Relaxed structures: amorphous Si65La35 oxide

A learned potential made each cell by melting and quenching, and DFT then relaxed it at 0 K.

A cell of the glass, with its volume free (La12O62Si22), relaxed in r2SCAN+rVV10:
96
Lattice="10.9035 0 0 0 10.9035 0 0 0 10.9035" pbc="T T T"
Si 1.061 3.701 0.115
O 4.439 2.613 0.223
O 8.556 5.558 0.231
O 5.522 7.851 0.239
O 10.379 3.586 0.386
O 2.205 7.214 0.432
Si 9.049 7.081 0.463
La 6.023 4.619 0.67
O 6.022 10.434 0.811
La 8.559 10.402 1.023
Si 0.753 7.318 1.194
Si 5.464 9.031 1.391
O 2.406 0.481 1.521
O 1.905 3.957 1.487
O 0.786 8.759 1.943
O 9.201 7.468 1.999
O 4.05 9.245 2.112
La 4.683 1.097 2.221
O 0.648 6.1 2.267
O 6.194 2.986 2.43
O 0.197 1.56 2.524
O 6.979 5.838 2.497
O 6.577 8.578 2.551
O 7.556 0.766 2.688
Si 1.528 4.789 2.825
Si 1.654 0.893 2.879
O 8.904 3.099 2.931
Si 7.467 2.307 3.145
O 9.576 9.904 3.174
Si 6.58 7.118 3.375
Si 0.122 9.291 3.375
O 0.282 3.983 3.541
Si 10.352 2.566 3.561
O 2.693 1.749 3.738
La 9.31 5.751 3.678
O 2.728 5.176 3.75
O 1.248 10.425 3.797
O 5.183 6.968 4.153
O 0.237 8.035 4.41
La 3.694 8.643 4.434
O 7.749 7.367 4.494
O 5.279 10.713 4.478
O 7.235 2.18 4.745
La 7.751 10.039 4.782
O 10.227 1.977 5.022
O 8.422 4.503 5.55
O 0.225 5.736 5.62
La 3.36 3.905 5.695
Si 4.569 0.431 5.84
O 5.901 4.293 5.794
Si 7.221 3.391 5.858
Si 0.477 7.278 5.874
O 4.502 1.991 5.955
O 9.853 10.174 5.992
O 3.197 10.463 5.954
O 2.01 7.841 6.297
La 1.03 0.641 6.364
O 5.233 8.42 6.419
O 1.501 2.865 6.568
La 6.521 6.446 6.6
O 7.892 8.714 6.766
La 10.282 3.641 7.002
O 10.374 7.788 7.021
Si 9.406 9.108 7.139
O 7.625 2.623 7.225
O 5.477 10.884 7.196
O 4.197 5.513 7.386
Si 5.184 9.355 7.734
Si 2.268 8.447 7.836
O 10.498 1.325 8.215
O 1.353 9.717 8.155
O 3.74 8.92 8.386
O 9.518 9.72 8.612
O 3.558 3.293 8.694
Si 4.442 4.695 8.728
O 1.962 7.143 8.76
O 9.426 4.35 8.949
O 6.567 6.688 8.943
La 6.516 1.838 9.004
O 6.206 9.297 9.007
Si 9.823 0.296 9.242
O 5.886 4.157 9.169
O 3.562 0.718 9.546
O 8.361 0.722 9.858
Si 6.572 7.959 9.859
Si 3.346 2.253 9.954
O 3.866 5.602 10.025
Si 2.362 6.236 10.017
O 1.32 5.003 10.071
O 1.754 2.401 10.362
Si 9.038 4.097 10.454
La 1.995 10.197 10.481
O 8.045 8.162 10.628
O 10.664 10.822 10.616
O 7.742 3.201 10.817
O 10.601 7.285 10.849

A cell of the glass, with its volume free (La12O62Si22), relaxed in r2SCAN+rVV10:
96
Lattice="11.0736 0 0 0 11.0736 0 0 0 11.0736" pbc="T T T"
O 2.992 6.121 0.289
Si 9.382 3.139 0.683
La 6.715 9.7 0.733
O 8.616 1.726 0.814
O 0.403 5.401 0.761
O 8.277 4.333 0.937
O 9.461 10.389 0.969
O 2.404 1.18 1.102
Si 6.622 4.311 1.343
O 1.211 9.988 1.518
O 10.692 3.119 1.607
Si 0.946 8.387 1.583
O 4.677 9.018 1.555
O 6.376 5.748 2.045
Si 0.365 4.483 2.125
O 10.454 8.247 2.073
O 6.276 3.042 2.227
Si 1.958 0.154 2.26
O 1.923 7.504 2.418
Si 9.492 9.53 2.373
O 1.918 4.262 2.53
La 3.965 6.482 2.486
O 8.052 8.868 2.637
La 8.612 6.413 3.035
Si 4.418 9.59 3.04
O 3.172 10.638 3.16
O 10.503 5.047 3.286
O 0.989 0.836 3.368
O 5.715 10.48 3.529
O 9.985 10.348 3.673
O 3.456 2.405 3.794
Si 2.61 3.794 3.951
O 4.197 8.304 3.97
O 3.815 4.893 4.16
Si 10.761 0.556 4.326
La 5.679 3.088 4.391
O 9.9 1.845 4.565
O 7.839 4.477 4.571
O 9.955 7.242 4.856
O 7.067 6.903 5.04
O 1.469 3.49 5.058
Si 6.04 10.772 5.144
O 7.612 11.04 5.411
O 1.476 7.951 5.514
O 5.256 1.055 5.597
La 10.163 3.804 5.662
O 0.38 0.051 5.768
La 2.749 1.463 5.825
Si 7.365 5.497 5.764
La 8.304 8.776 5.945
Si 0.068 7.376 5.977
O 5.688 9.488 6.051
La 3.581 8.299 6.209
O 3.939 3.337 6.499
O 6.076 4.733 6.503
O 8.56 5.56 6.834
O 0.361 5.928 6.809
O 10.408 8.301 7.096
Si 4.544 4.645 7.166
O 3.949 6.144 7.18
O 3.09 10.647 7.152
Si 10.97 0.083 7.354
O 8.598 2.769 7.379
O 9.458 10.719 7.57
La 7.471 0.941 7.74
O 0.269 1.613 7.793
O 7.861 8.529 8.214
O 0.046 3.908 8.283
O 0.817 10.19 8.331
Si 0.196 5.524 8.392
Si 2.463 10.16 8.558
O 4.564 4.35 8.806
La 8.122 4.532 8.84
O 2.928 8.636 8.758
O 10.026 6.232 9.136
O 6.574 6.358 9.132
O 6.436 2.556 9.197
Si 11.062 2.445 9.26
O 1.494 5.916 9.34
La 10.021 8.658 9.304
La 4.203 6.824 9.502
Si 7.08 7.857 9.453
O 2.764 0.117 9.784
Si 5.184 3.268 9.88
O 5.734 8.659 9.925
O 10.425 0.944 10.044
O 1.448 2.476 10.031
O 7.935 10.999 10.074
O 9.861 3.303 10.198
O 4.036 2.301 10.459
Si 2.621 1.515 10.602
O 8.094 8.024 10.737
Si 9.153 0.516 10.939
O 5.756 4.293 11.024
Si 1.439 6.264 10.95
O 0.903 7.839 11.072

A cell of the glass, with its volume free (La12O62Si22), relaxed in r2SCAN+rVV10:
96
Lattice="10.959 0 0 0 10.959 0 0 0 10.959" pbc="T T T"
O 6.526 5.267 0.268
O 8.666 10.544 0.639
O 4.04 6.263 0.69
Si 5.025 4.971 0.8
O 7.195 8.08 0.808
O 0.156 1.989 0.928
Si 2.07 9.913 1.072
La 3.005 2.824 1.32
O 3.202 0.1 1.443
O 2.406 8.433 1.542
O 0.642 10.477 1.634
La 7.486 1.124 1.854
O 5.692 10.525 2.031
O 1.864 4.564 2.141
Si 0.106 0.957 2.222
O 9.481 7.501 2.224
Si 7.85 7.749 2.207
O 4.758 4.55 2.364
Si 4.376 0.244 2.604
O 4.59 1.836 2.811
La 3.382 6.745 2.912
O 9.681 1.089 2.979
O 1.444 1.444 3.098
O 7.233 6.508 3.077
O 10.305 3.996 3.207
O 7.554 9.04 3.228
Si 0.769 4.679 3.318
O 0.661 6.335 3.459
Si 10.255 7.223 3.605
O 4.863 8.255 3.774
O 3.52 10.763 3.976
O 10.746 8.674 4.127
Si 6.324 8.701 4.25
Si 2.204 0.719 4.349
O 6.987 1.561 4.415
O 7.21 4.536 4.547
O 1.579 4.17 4.668
Si 7.627 6.129 4.726
O 9.268 6.53 4.706
La 9.091 2.908 4.781
La 5.321 3.232 5.017
O 1.196 10.687 5.101
O 6.214 10.059 5.18
O 2.766 1.917 5.294
O 6.899 7.561 5.285
O 2.084 8.321 5.383
Si 0.659 9.167 5.374
O 0.172 2.086 5.612
Si 6.892 0.522 5.702
Si 1.526 2.973 5.774
O 3.355 6.049 6.154
O 8.372 0.403 6.329
O 7.74 5.855 6.596
Si 2.225 7.189 6.611
O 5.638 1.001 6.653
O 10.68 9.314 6.67
O 0.805 6.548 6.831
La 4.104 10.018 6.804
O 7.006 3.215 6.953
O 9.476 3.941 6.961
O 4.413 3.792 7.144
La 8.538 8.149 7.214
O 1.729 3.394 7.26
La 10.504 0.628 7.398
Si 7.983 4.44 7.361
Si 3.826 5.228 7.545
O 5.969 8.75 7.636
O 2.94 8.114 7.755
O 1.948 0.024 7.902
O 5.107 6.099 8.1
La 0.319 4.821 8.346
Si 5.617 7.519 8.633
O 2.717 5.398 8.702
O 9.754 6.904 8.658
La 5.681 2.43 8.889
O 7.734 4.598 9.006
O 4.227 0.288 9.134
O 8.584 9.807 9.067
O 10.646 2.537 9.218
Si 2.624 0.191 9.346
O 7.103 7.123 9.251
O 4.787 8.204 9.832
O 10.697 0.107 9.964
Si 7.566 5.806 10.128
La 2.611 7.328 10.111
O 1.985 1.501 10.169
Si 10.129 6.992 10.235
Si 0.317 1.606 10.313
O 0.564 6.219 10.431
O 2.207 9.899 10.378
Si 9.529 9.954 10.38
La 6.36 9.82 10.534
O 6.593 1.286 10.675
O 10.303 8.554 10.686
O 4.525 3.72 10.793
O 8.942 6.091 10.915
